Relaxed point defects in Hf12Sc7TiMo4N24 (P1)

Each is one defect in a periodic cell, named by the atoms that it adds and removes. Nearby atoms may have rearranged, and its site needn't be the most stable one. Unless it was free, the lattice is the bulk crystal's, which may come from another functional.

One interstitial H atom (HHf12Mo4N24Sc7Ti), relaxed in r2SCAN with the lattice free:
49
Lattice="-2.9932 -7.8161 0.0148 -5.3938 7.8104 -0.0042 2.4245 -4.088 -8.2318" pbc="T T T"
Hf 2.403 -4.096 -8.23
Sc 0.59 -1.485 -8.228
Hf -1.197 1.05 -8.213
N -4.229 -2.896 -7.859
N -0.508 -8.062 -7.663
N -2.396 -5.434 -7.68
Mo -2.31 -1.559 -7.327
Hf -0.553 -4.244 -7.196
Ti -4.146 1.026 -7.135
N -2.338 2.16 -6.751
N 1.205 -2.962 -6.74
N -0.511 -0.352 -6.637
Hf -1.73 -6.981 -6.165
Sc -3.574 -4.299 -6.151
Sc -5.295 -1.78 -6.176
H -3.591 -2.464 -5.888
N -0.023 -5.797 -5.706
N -3.578 -0.356 -5.681
N -1.634 -3.195 -5.639
Mo -3.624 3.205 -5.272
Hf 0.06 -1.922 -5.126
Hf -1.796 0.746 -5.129
N -1.129 -8.554 -4.686
N -3.019 -5.83 -4.667
N -4.863 -3.352 -4.457
Hf -2.989 -2.056 -4.184
Sc -1.173 -4.702 -4.093
Sc -4.802 0.585 -4.127
N -1.253 -0.862 -3.662
N -2.957 1.774 -3.569
N -4.774 4.408 -3.594
Mo -2.381 -7.421 -3.119
Hf -5.98 -2.168 -3.074
Hf -4.162 -4.802 -3.044
N -4.215 -0.929 -2.65
N -2.363 -3.593 -2.644
N -5.935 1.681 -2.53
Sc -0.638 -2.297 -2.055
Sc -2.379 0.221 -2.07
Hf -4.191 2.862 -2.021
N -3.59 -6.265 -1.491
N -5.452 -3.741 -1.547
N -7.148 -1.148 -1.485
Mo -3.598 -2.487 -1.073
Hf -1.814 -4.992 -0.982
Hf -5.373 0.12 -1.032
N -3.558 1.276 -0.57
N -1.744 -1.23 -0.468
N -5.467 4.063 -0.546
